Relaxed structures: amorphous Si46Al30Y24 oxynitride with 30% N

A learned potential made each cell by melting and quenching, and DFT then relaxed it at 0 K.

A cell of the glass, with its volume free (Al12N18O42Si18Y10), relaxed in r2SCAN+rVV10:
100
Lattice="10.8416 0 0 0 10.8416 0 0 0 10.8416" pbc="T T T"
O 7.867 3.312 0.056
N 8.401 9.443 0.062
Al 6.679 10.083 0.149
N 6.57 1.001 0.575
O 1.022 2.148 0.565
Al 5.207 2.146 0.596
O 9.397 1.367 0.68
O 3.508 2.074 0.906
Si 7.896 1.894 1.032
O 7.635 7.238 1.023
O 0.361 10.271 0.999
O 5.597 9.297 1.243
Al 6.626 5.934 1.308
Y 2.907 6.858 1.27
N 10.401 7.371 1.369
Al 8.896 8.385 1.507
Al 0.504 0.941 1.833
O 10.247 4.617 1.886
O 4.876 5.73 1.957
O 5.163 3.038 2.297
Si 10.514 6.17 2.511
O 7.76 2.27 2.592
O 2.675 4.072 2.641
O 2.142 0.877 2.687
O 3.574 8.663 2.674
Al 3.261 2.411 2.779
N 7.127 5.041 2.848
Si 5.207 9.348 2.773
O 8.839 9.544 2.776
Si 5.5 4.556 3.004
O 10.533 1.317 3.273
N 1.24 6.249 3.342
Al 2.978 10.293 3.34
Y 9.52 3.209 3.501
O 9.281 6.456 3.587
N 4.726 10.751 3.613
O 6.468 8.766 3.662
Si 1.804 4.717 3.858
Y 6.02 1.721 4.085
Si 7.909 9.567 4.055
Si 7.949 5.709 4.225
O 0.712 3.627 4.326
O 5.214 4.314 4.556
N 7.586 0.227 4.716
N 3.43 2.173 4.674
O 2.112 9.969 4.848
Y 1.091 1.372 4.949
O 8.681 4.5 5.075
Y 1.667 7.753 5.141
O 2.805 4.913 5.244
O 8.685 8.681 5.206
N 7.007 6.546 5.362
O 9.688 1.965 5.636
O 3.768 7.756 5.563
Si 3.292 3.375 5.838
Si 8.33 1.074 5.923
O 7.197 2.368 6.05
Y 4.947 6.033 6.074
Y 4.368 9.82 6.073
Si 7.661 7.861 6.157
O 6.577 9.021 6.649
O 1.838 3.033 6.653
O 0.405 7.243 6.785
Y 9.087 3.674 7.041
O 0.871 0.783 7.203
N 4.434 3.518 7.168
O 5.675 0.696 7.335
Al 6.004 2.442 7.404
N 8.613 0.393 7.501
O 8.593 7.393 7.462
Si 10.141 6.816 7.838
Al 6.917 10.359 7.842
Si 1.253 2.27 7.959
O 3.781 9.212 8.057
Si 10.232 0.671 8.173
O 10.02 5.229 8.184
N 5.501 6.948 8.154
O 7.22 3.589 8.278
N 10.509 2.432 8.569
Si 3.924 3.518 8.842
Si 4.898 8.44 8.888
N 2.477 2.607 9.164
N 6.256 9.407 9.307
N 10.718 10.439 9.321
O 3.751 5.071 9.352
O 10.151 7.441 9.351
Si 5.008 6.104 9.516
N 5.267 2.914 9.75
Y 7.801 7.644 9.663
Si 6.73 3.836 9.823
O 2.619 0.147 10.329
N 6.382 5.43 10.324
O 4.425 7.45 10.32
Al 1.314 9.864 10.318
Si 2.391 1.686 10.625
Y 10.737 3.932 10.602
O 1.804 8.225 10.646
Al 0.42 7.143 10.664
O 1.242 5.588 10.805
Al 9.729 10.59 10.823

A cell of the glass, with its volume free (Al12N18O42Si18Y10), relaxed in r2SCAN+rVV10:
100
Lattice="10.5535 0 0 0 10.5535 0 0 0 10.5535" pbc="T T T"
Si 2.631 2.886 0.04
O 1.163 9.22 0.145
Y 7.956 10.319 0.118
N 6.404 8.619 0.439
O 2.872 6.791 0.527
Al 4.389 5.693 0.607
O 8.427 4.038 0.723
O 5.851 4.272 0.922
N 1.889 1.763 1.091
N 3.383 4.089 1.086
O 0.22 6.914 1.131
O 9.55 1.261 1.319
O 4.988 1.715 1.26
Si 0.465 8.492 1.437
O 9.415 9.021 1.631
Si 4.776 3.27 1.677
O 0.103 3.882 1.734
Si 5.836 8.111 1.943
N 5.123 6.597 2.02
Y 3.079 0.099 2.111
O 7.466 0.483 2.124
Y 1.687 5.482 2.16
Al 8.957 4.032 2.437
Al 1.015 2.53 2.503
O 4.875 9.445 2.56
O 1.433 8.987 2.663
Si 8.994 1.118 2.874
O 7.757 5.409 2.975
Al 5.926 5.465 3.13
O 8.107 2.611 3.221
Si 8.738 8.73 3.215
Al 6.366 10.215 3.17
N 5.156 3.598 3.289
N 7.036 8.455 3.278
O 10.426 1.798 3.609
O 2.024 3.479 3.601
N 9.672 7.434 3.738
Al 6.538 2.582 4.045
O 9.802 4.667 4.009
N 8.979 10.256 4.039
Si 8.894 6.019 4.089
O 3.549 1.253 4.247
O 1.88 6.096 4.199
Al 3.565 3.065 4.3
O 6.074 0.905 4.371
Y 1.14 8.007 4.745
O 5.636 6.005 4.771
Al 4.675 0.541 5.492
O 8.131 6.066 5.505
Y 10.363 3.123 5.597
O 6.465 3.472 5.556
N 3.841 4.202 5.793
Si 5.442 4.774 5.84
Al 2.443 5.484 5.804
Si 8.673 10.45 5.766
O 8.804 1.558 5.916
Y 6.499 8.057 5.998
O 4.71 9.363 5.953
O 8.678 8.661 6.127
O 2.185 9.667 6.071
O 3.129 7.024 6.258
O 1.527 1.725 6.369
O 7.179 10.38 6.493
O 0.379 7.551 6.686
O 10.255 10.382 6.833
Si 1.339 0.227 6.853
O 4.755 1.582 6.884
N 1.26 4.508 6.869
Al 3.401 8.569 6.877
O 8.682 3.896 7.042
Si 7.996 5.322 6.973
N 6.272 5.457 7.193
Y 7.049 1.948 7.329
Si 9.545 7.931 7.331
Y 3.031 2.902 7.555
O 8.679 6.594 7.79
O 5.916 7.881 8.262
Si 0.954 4.825 8.508
N 1.399 0.013 8.563
Si 10.225 10.227 8.588
Si 5.882 6.245 8.682
N 3.286 8.47 8.782
O 1.564 6.305 8.891
N 9.51 8.737 8.867
O 9.347 0.904 9.138
O 10.037 4.843 9.24
O 6.028 0.125 9.311
N 4.354 5.864 9.285
N 1.611 3.498 9.391
Si 2.975 6.856 9.429
N 6.804 2.682 9.509
O 3.814 2.269 9.571
Al 5.263 9.084 9.607
N 7.097 5.678 9.712
Si 2.368 9.659 9.669
Al 5.384 1.605 10.011
Y 9.086 6.601 10.079
Y 10.119 2.75 10.307
Si 7.068 4.115 10.334
O 3.652 10.148 10.549

A cell of the glass, with its volume free (Al11N18O41Si19Y9), relaxed in r2SCAN+rVV10:
98
Lattice="10.6407 0 0 0 10.6407 0 0 0 10.6407" pbc="T T T"
Si 2.977 7.124 0.036
O 8.259 2.325 0.114
Y 0.099 8.921 0.066
O 8.936 4.801 0.316
Si 3.624 10.064 0.397
O 6.892 8.582 0.641
O 2.718 0.707 0.701
Si 6.803 2.095 0.946
N 0.671 2.973 0.926
Si 5.997 9.952 0.852
Al 1.005 1.041 1.044
O 5.517 5.499 0.982
Al 9.459 3.353 1.099
O 6.953 0.506 1.301
O 3.204 3.768 1.551
N 3.127 6.967 1.723
O 0.348 7.503 1.748
N 4.63 9.655 1.829
O 0.401 10.291 1.938
Al 4.88 4.201 2.089
N 6.246 3.009 2.199
Si 1.658 3.629 2.195
Si 1.618 6.757 2.456
Y 5.075 7.251 2.681
O 8.997 3.118 2.768
O 1.258 5.13 2.776
N 1.465 2.553 3.417
O 8.287 9.121 3.363
Y 10.386 8.913 3.53
O 4.644 5.244 3.556
Al 4.476 10.281 3.576
Al 7.304 3.249 3.729
O 7.37 5.062 3.986
O 3.783 1.133 4.075
N 1.543 7.321 4.055
O 6.068 10.319 4.289
O 3.873 8.791 4.358
Si 2.588 2.1 4.521
Y 10.059 2.275 4.537
Si 7.285 9.243 4.593
O 10.438 0.101 4.794
Si 7.721 6.343 4.835
N 6.569 7.63 4.799
O 8.021 2.056 4.909
O 9.281 6.805 4.934
O 5.834 3.079 4.964
Al 4.839 4.436 5.104
Si 2.554 8.135 5.11
O 3.185 3.632 5.21
Y 1.43 5.356 5.294
N 1.736 1.517 5.872
Si 0.876 0.079 6.018
Y 6.399 1.235 6.043
O 10.256 4.089 5.996
O 3.276 6.952 6.034
N 1.651 9.218 6.042
O 7.82 9.91 5.99
O 7.754 5.828 6.529
O 5.351 5.245 6.688
Y 5.192 7.771 6.679
Al 9.454 6.58 6.764
O 0.623 6.747 6.781
O 5.089 9.9 7.198
Y 2.854 2.738 7.266
O 9.317 8.261 7.274
Al 0.474 8.582 7.346
Si 6.761 4.953 7.535
N 10.604 10.575 7.532
Al 8.686 9.923 7.616
Si 10.439 3.96 7.659
O 4.762 2.004 7.848
N 1.46 4.402 7.864
N 7 3.348 8.023
N 7.306 0.565 8.252
N 9.9 2.492 8.372
N 9.658 5.419 8.352
Al 0.982 6.177 8.563
O 6.69 8.583 8.629
Si 5.941 10.179 8.556
Si 0.332 1.169 8.712
O 1.843 1.769 8.832
Al 8.167 2.109 8.891
Si 5.565 2.927 8.871
O 0.824 7.967 8.912
N 6.867 5.75 9.108
O 4.624 4.28 9.335
O 8.843 9.574 9.573
Si 8.586 5.659 9.684
O 4.437 6.958 9.798
Si 7.761 8.437 9.887
Si 5.403 5.659 10.014
N 5.073 10.231 10.047
Y 2.233 3.802 10.07
N 1.941 5.953 10.109
O 0.149 0.515 10.19
O 8.763 7.208 10.182
O 5.789 2.252 10.301
O 2.677 8.804 10.528

A cell of the glass, with its volume free (Al13N18O42Si18Y9), relaxed in r2SCAN+rVV10:
100
Lattice="10.6781 0 0 0 10.6781 0 0 0 10.6781" pbc="T T T"
Al 7.295 2.99 0.146
O 8.04 10.152 0.102
O 0.802 10.546 0.116
O 6.295 4.41 0.201
N 0.886 4.743 0.454
Si 0.419 8.983 0.712
N 3.397 3.002 0.791
Al 2.529 10.296 0.792
O 8.918 3.462 0.867
Y 8.58 7.475 0.851
N 2.042 8.583 0.98
O 6.419 7.584 1.09
O 6.6 1.782 1.206
O 2.919 6.035 1.157
Al 7.414 0.232 1.517
Al 2.275 4.352 1.549
Si 2.729 7.431 2.026
N 10.134 8.612 2.02
O 5.983 10.055 2.152
Y 4.639 1.532 2.277
Si 5.734 8.423 2.293
O 2.643 0.294 2.46
O 8.62 0.544 2.735
N 4.19 8.001 2.658
O 8.522 6.248 2.799
Y 8.38 4.129 3.152
O 2.329 4.454 3.291
N 1.683 7.271 3.424
Si 0.291 8.244 3.414
N 4.793 3.256 3.692
O 6.715 8.137 3.759
Si 2.022 0.05 3.977
O 0.641 9.794 4.1
Si 8.237 1.005 4.214
N 7.325 2.392 4.262
Si 3.607 4.238 4.333
O 10.142 3.799 4.494
Al 8.204 6.885 4.46
O 1.677 1.52 4.551
O 9.954 7.68 4.625
O 5.075 0.909 4.777
Si 5.715 2.408 4.866
O 4.161 5.656 4.927
Y 3.778 7.769 4.855
O 3.026 9.944 4.945
Y 1.098 5.601 5.018
O 7.728 10.331 5.023
O 7.737 5.266 5.089
O 9.618 1.211 5.166
Si 6.76 9.027 5.197
Si 9.931 2.765 5.749
N 2.694 3.82 5.738
O 5.294 9.224 5.778
Si 2.106 2.259 5.982
Y 10.011 9.669 6.017
Al 4.215 0.023 6.131
N 7.721 7.962 6.071
O 2.094 7.466 6.301
Al 7.146 4.174 6.368
N 5.708 3.034 6.455
O 3.088 1.262 6.743
N 0.608 2.575 6.805
N 8.667 3.163 6.831
O 0.059 5.221 6.965
Y 4.115 4.644 7.406
O 4.317 6.928 7.591
O 9.742 7.827 7.555
Si 2.899 7.727 7.73
Si 8.132 8.34 7.661
O 6.759 5.154 7.816
O 3.363 9.375 7.812
O 8.151 9.944 7.83
O 5.239 0.354 7.872
Si 0.65 3.965 7.873
O 0.577 9.913 7.926
Al 5.74 2.076 8.067
Y 8.859 5.665 8.139
Si 8.922 2.556 8.393
O 2.015 4.508 8.515
Al 0.411 8.269 8.638
O 9.679 1.123 8.833
O 7.66 7.513 8.945
N 10.002 3.731 9.041
N 1.875 7.297 8.984
Si 4.372 10.09 8.967
Al 0.677 0.576 9.104
N 7.411 2.08 9.124
N 4.447 2.852 9.052
Al 8.128 0.265 9.277
O 1.724 1.927 9.33
Y 5.652 6.873 9.586
O 5.218 8.926 9.618
O 3.993 5.437 9.711
Si 3.225 2.05 9.946
Al 2.17 5.744 9.959
O 10.227 8.386 10.146
N 3.678 0.374 10.256
O 9.131 5.732 10.336
Al 4.656 4.01 10.481
Si 10.027 4.382 10.666

A cell of the glass, with its volume free (Al12N18O42Si18Y10), relaxed in r2SCAN+rVV10:
100
Lattice="10.7528 0 0 0 10.7528 0 0 0 10.7528" pbc="T T T"
O 7.61 0.935 0.177
O 10.233 5.363 0.497
Al 8.721 2.189 0.554
Si 0.804 6.29 0.56
Si 10.259 9.11 0.774
O 2.866 9.428 0.908
O 8.121 3.835 1.133
N 2.089 5.406 1.104
O 0.673 7.86 1.095
N 1.824 1.474 1.347
O 4.303 6.996 1.434
O 8.723 8.504 1.417
Si 0.363 0.679 1.453
Al 5.888 7.612 1.731
Y 4.003 0.303 2.026
O 9.85 1.837 1.951
Si 3.126 6.208 2.186
N 7.217 6.521 2.331
Al 1.859 8.943 2.309
N 0.154 9.893 2.343
Al 7.315 4.72 2.435
Y 2.186 3.417 2.517
Si 8.513 7.506 2.815
O 9.917 6.712 2.886
O 5.73 8.959 2.948
O 3.969 2.29 3.062
O 2.392 7.37 3.13
O 3.554 5.106 3.288
O 5.855 0.717 3.45
O 8.446 0.209 3.485
N 6.396 3.534 3.484
O 2.838 9.931 3.451
Al 9.296 1.695 3.735
O 8.643 4.516 3.769
Si 5.356 2.231 3.926
Al 9.917 10.003 3.948
Al 6.965 10.053 3.913
O 0.79 4.433 3.98
Al 10.138 5.449 4.034
N 8.323 8.565 4.116
O 10.675 0.989 4.536
Y 4.014 8.559 4.587
Si 7.526 3.752 4.73
O 8.326 2.367 5.08
Y 2.453 5.634 5.213
O 10.452 9.1 5.43
N 5.315 2.279 5.63
O 2.731 3.368 5.553
N 9.91 6.271 5.638
Al 9.064 7.89 5.658
O 2.094 7.886 5.791
O 6.83 10.301 5.831
N 4.632 6.519 5.978
O 7.123 4.418 6.138
O 4.069 9.913 6.169
Y 1.071 2.023 6.264
Si 1.026 8.899 6.353
Si 3.952 2.753 6.518
O 1.522 10.436 6.613
Al 5.607 5.07 6.696
Y 7.123 1.664 6.898
Si 10.412 5.397 6.956
O 9.877 3.846 7.09
O 1.293 5.324 7.11
O 8.282 8.558 7.129
Si 3.124 10.639 7.204
N 3.135 1.531 7.342
Si 6.905 9.452 7.25
Si 4.807 7.196 7.516
N 4.431 3.996 7.634
O 9.595 1.449 7.706
O 5.585 8.624 7.715
O 0.368 8.513 7.827
O 6.08 6.196 8.117
O 9.842 6.175 8.265
Si 10.136 2.858 8.446
N 7.197 10.589 8.485
N 1.035 2.826 8.634
O 3.674 7.049 8.654
O 2.981 10.073 8.724
Y 9.498 10.258 8.73
Si 10.623 7.399 8.93
O 6.139 2.11 9.041
Y 2.436 4.742 8.987
Al 4.996 3.421 9.325
O 1.126 6.654 9.696
Si 6.456 0.662 9.821
Y 2.27 1.322 9.775
N 9.207 3.189 9.809
Si 6.322 6.119 9.804
N 9.665 8.296 9.975
O 3.49 3.035 10.093
N 7.954 5.877 10.078
Y 4.101 8.752 10.081
O 5.437 4.849 10.245
O 5.13 0.064 10.556
Si 8.905 4.653 10.606
N 6.237 7.719 10.568
Al 8.103 7.601 10.675
N 10.512 10.696 10.736

A cell of the glass, with its volume free (Al12N18O44Si19Y10), relaxed in r2SCAN+rVV10:
103
Lattice="10.8989 0 0 0 10.8989 0 0 0 10.8989" pbc="T T T"
O 9.916 7.677 0.061
O 8.338 9.728 0.225
O 0.869 5.127 0.424
O 3.587 8.118 0.412
O 7.832 2.107 0.928
Al 9.03 6.294 0.851
O 10.134 3.121 0.96
N 3.908 4.907 1.157
Si 9.081 8.686 1.199
N 0.845 0.604 1.412
Si 0.044 4.334 1.613
N 8.064 7.483 1.822
O 3.47 1.402 1.898
Si 3.488 8.269 2.015
O 5.98 0.618 2.247
Si 7.505 1.211 2.243
O 9.965 5.544 2.156
O 10.316 9.19 2.21
Si 2.245 0.357 2.289
Al 2.465 5.259 2.284
Al 10.26 0.08 2.416
O 2.56 9.662 2.421
O 8.527 10.888 2.393
Si 4.871 4.697 2.52
O 2.337 7.092 2.507
N 1.258 3.838 2.627
Al 6.425 7.436 2.687
Si 4.826 1.652 2.837
N 4.947 8.45 2.753
N 5.399 3.181 2.923
O 6.17 5.637 2.879
O 1.974 0.937 3.827
O 10.355 1.249 3.775
O 7.653 1.846 3.756
Al 0.866 2.443 3.784
O 3.57 5.076 3.776
Y 0.835 8.085 3.941
Y 8.707 6.259 4.109
O 9.043 4.029 4.212
O 4.598 1.067 4.339
N 7.026 7.865 4.378
Y 5.802 9.824 4.413
Y 6.79 3.65 4.694
Al 8.928 1.242 4.857
O 9.901 7.798 4.908
Al 3.133 0.455 5.143
O 3.814 9.779 5.274
N 0.699 3.243 5.401
Si 3.197 5.493 5.409
Si 9.998 3.819 5.542
O 4.451 6.629 5.597
Si 6.105 7.109 5.629
O 1.2 9.393 5.57
O 8.152 10.8 5.64
N 6.997 5.694 5.839
N 1.812 6.479 5.75
O 10.012 5.354 6.062
O 9.084 2.523 6.158
O 2.53 1.426 6.446
N 3.309 4.077 6.397
Y 8.482 8.813 6.383
Si 1.941 3.054 6.552
Y 3.107 8.263 6.575
N 6.149 8.46 6.654
O 6.254 3.415 6.821
Al 0.251 6.368 6.955
Si 0.579 9.618 7.095
N 10.763 0.21 7.312
Si 6.724 4.978 7.38
Al 4.653 3.731 7.727
N 10.812 8.128 7.694
Al 1.454 0.963 7.938
O 2.066 9.964 7.852
Y 8.943 1.077 8.039
O 1.313 2.757 8.019
O 8.213 5.015 7.987
Al 5.497 8.867 8.244
O 4.822 10.524 8.254
N 5.417 5.32 8.376
O 8.37 9.811 8.421
O 3.977 8.028 8.587
N 10.784 5.322 8.7
N 4.587 2.375 8.928
Si 9.245 4.699 9.148
Si 5.192 0.856 9.291
O 9.011 3.05 9.414
O 2.627 4.651 9.512
O 6.843 0.561 9.59
Al 0.155 8.069 9.589
Si 1.216 5.437 9.738
O 1.615 7.029 9.705
O 1.748 0.935 9.781
O 6.348 8.769 9.756
Si 7.487 9.904 9.778
Y 3.089 9.678 9.859
Y 4.148 6.245 9.986
N 9.862 0.866 10.295
O 0.745 9.597 10.288
O 8.639 5.214 10.541
Si 0.471 0.288 10.646
O 4.307 0.458 10.611
Y 3.202 2.652 10.574
Si 9.183 2.264 10.881
